Relaxed structures from a DFT study of Cl at the Σ11 (113)[1-10] symmetric tilt grain boundary in fcc Rh

They can include metastable forms and reference structures, such as a clean host or a free molecule. Learned potentials proposed many of the starting structures, and made any amorphous part.

A bicrystal and its third vector (ClRh167), relaxed in r2SCAN:
168
Lattice="9.4061 4.4566 -0.004 0 8.9132 -0.0049 -0.0047 -0.0152 27.7695" pbc="T T T"
Rh 1.343 3.242 0
Rh 4.031 3.242 0.004
Rh 6.718 3.243 0.005
Rh 2.687 7.698 -0.001
Rh 5.374 7.699 0
Rh 8.061 7.699 -0.001
Rh 9.405 12.154 -0.001
Rh 1.342 5.672 1.27
Rh 4.031 5.672 1.266
Rh 6.717 5.672 1.268
Rh 9.404 5.673 1.267
Rh 2.687 10.129 1.262
Rh 5.374 10.128 1.268
Rh 8.06 10.129 1.266
Rh 2.686 3.655 2.325
Rh 5.373 3.655 2.332
Rh 1.343 8.11 2.328
Rh 4.031 8.109 2.325
Rh 6.718 8.112 2.328
Rh 9.404 8.112 2.325
Rh 8.06 12.566 2.325
Rh 1.343 1.633 3.504
Rh 2.687 6.089 3.507
Rh 5.375 6.09 3.508
Rh 8.06 6.09 3.508
Rh 4.032 10.546 3.507
Rh 6.715 10.547 3.508
Rh 9.404 10.545 3.507
Rh 1.343 4.057 4.647
Rh 4.03 4.057 4.65
Rh 6.718 4.057 4.649
Rh -0.001 8.512 4.646
Rh 2.686 8.513 4.642
Rh 5.373 8.513 4.644
Rh 8.06 8.514 4.646
Rh 0.001 2.029 5.79
Rh 2.684 2.031 5.787
Rh 1.342 6.488 5.796
Rh 4.029 6.488 5.789
Rh 6.721 6.489 5.799
Rh 5.369 10.945 5.801
Rh 8.061 10.944 5.789
Rh 0 4.461 6.94
Rh 2.686 4.463 6.937
Rh 5.376 4.466 6.937
Rh 8.064 4.463 6.931
Rh 1.344 8.918 6.931
Rh 4.026 8.919 6.933
Rh 6.716 8.923 6.937
Rh 1.345 2.438 8.084
Rh 4.036 2.439 8.077
Rh -0.001 6.894 8.086
Rh 2.688 6.897 8.082
Rh 5.369 6.898 8.078
Rh 8.055 6.895 8.072
Rh 6.72 11.355 8.078
Rh 0.004 0.415 9.23
Rh 4.035 4.869 9.229
Rh 6.719 4.872 9.225
Rh 2.681 9.329 9.227
Rh 5.362 9.322 9.229
Rh 8.054 9.329 9.224
Rh 1.351 4.867 9.25
Rh 2.697 2.825 10.349
Rh 9.402 7.272 10.324
Rh 5.376 2.84 10.365
Rh 1.342 7.293 10.372
Rh 4.033 7.3 10.37
Rh 6.718 7.298 10.36
Rh 8.057 11.759 10.36
Rh 2.735 5.287 11.522
Rh 8.079 5.285 11.546
Rh 6.694 9.738 11.544
Rh 9.359 9.778 11.505
Rh 1.347 0.817 11.56
Rh 5.384 5.274 11.551
Rh 4.01 9.741 11.559
Rh 4.059 3.236 12.614
Rh 6.716 3.261 12.618
Rh 2.693 7.722 12.618
Rh 5.392 7.713 12.615
Rh 8.037 7.703 12.623
Rh 9.381 12.185 12.616
Cl 1.084 3.659 12.866
Rh 9.373 5.583 13.919
Rh 4.029 5.659 13.879
Rh 6.708 5.663 13.896
Rh 1.344 5.778 13.915
Rh 2.707 10.077 13.895
Rh 5.374 10.119 13.894
Rh 8.037 10.137 13.895
Rh 1.337 3.168 15.139
Rh 4.016 3.223 15.148
Rh 6.704 3.235 15.166
Rh 2.688 7.677 15.171
Rh 5.368 7.686 15.16
Rh 8.047 7.674 15.166
Rh 9.384 12.145 15.174
Rh 1.34 0.779 16.224
Rh 2.687 5.245 16.224
Rh 5.365 5.246 16.217
Rh 8.049 5.252 16.24
Rh 4.026 9.71 16.23
Rh 6.705 9.704 16.219
Rh 9.39 9.703 16.22
Rh 2.672 2.812 17.399
Rh 5.365 2.813 17.408
Rh 1.333 7.263 17.408
Rh 4.022 7.267 17.403
Rh 6.704 7.268 17.408
Rh 9.398 7.264 17.413
Rh 8.048 11.723 17.406
Rh 1.334 4.841 18.541
Rh 4.019 4.84 18.537
Rh 6.706 4.839 18.544
Rh 9.397 4.839 18.545
Rh 2.678 9.297 18.538
Rh 5.363 9.299 18.542
Rh 8.053 9.297 18.536
Rh 1.335 2.408 19.687
Rh 4.02 2.41 19.692
Rh 2.677 6.867 19.687
Rh 5.364 6.865 19.686
Rh 8.054 6.866 19.686
Rh 6.707 11.321 19.686
Rh 9.396 11.323 19.687
Rh 2.678 4.436 20.832
Rh 5.363 4.434 20.832
Rh 8.051 4.435 20.834
Rh 1.334 8.89 20.83
Rh 4.022 8.892 20.834
Rh 6.709 8.89 20.831
Rh 9.395 8.892 20.832
Rh 2.677 2.002 21.978
Rh 1.334 6.458 21.982
Rh 4.021 6.458 21.979
Rh 6.708 6.459 21.978
Rh 9.396 6.458 21.978
Rh 5.366 10.915 21.979
Rh 8.052 10.915 21.978
Rh 1.334 4.026 23.122
Rh 4.021 4.026 23.128
Rh 6.708 4.026 23.129
Rh 2.678 8.482 23.124
Rh 5.365 8.482 23.124
Rh 8.052 8.483 23.123
Rh 9.396 12.939 23.124
Rh 1.334 1.603 24.262
Rh 2.677 6.06 24.262
Rh 5.365 6.058 24.264
Rh 8.053 6.059 24.261
Rh 4.02 10.516 24.262
Rh 6.707 10.515 24.263
Rh 9.396 10.517 24.261
Rh 2.677 3.624 25.443
Rh 5.364 3.625 25.449
Rh 1.334 8.081 25.448
Rh 4.021 8.081 25.443
Rh 6.709 8.081 25.444
Rh 9.396 8.081 25.442
Rh 8.052 12.538 25.443
Rh 1.333 5.641 26.505
Rh 4.021 5.642 26.501
Rh 6.708 5.643 26.502
Rh 9.395 5.643 26.502
Rh 2.678 10.099 26.497
Rh 5.365 10.1 26.502
Rh 8.053 10.098 26.501

A bicrystal and its third vector (ClRh23), relaxed in r2SCAN:
24
Lattice="2.6874 0 0 1.3437 4.4566 0.0021 -0.0001 0.0129 27.9976" pbc="T T T"
Rh 2.683 1.205 1.251
Rh 2.683 3.647 2.315
Rh 1.34 1.627 3.494
Rh 1.34 4.051 4.63
Rh 2.684 2.02 5.787
Rh 2.684 4.452 6.927
Rh 1.34 2.429 8.043
Rh 2.684 0.402 9.231
Rh 2.684 2.799 10.299
Rh 1.34 0.883 11.526
Cl 1.341 3.777 12.922
Rh 2.683 1.277 14.177
Rh 1.34 3.234 15.347
Rh 1.339 0.849 16.465
Rh 2.683 2.873 17.619
Rh 2.683 0.433 18.754
Rh 1.339 2.464 19.898
Rh 1.339 0.036 21.05
Rh 2.683 2.057 22.191
Rh 1.339 4.079 23.339
Rh 1.339 1.656 24.479
Rh 2.683 3.681 25.657
Rh 2.683 1.243 26.718
Rh 1.34 3.25 27.986
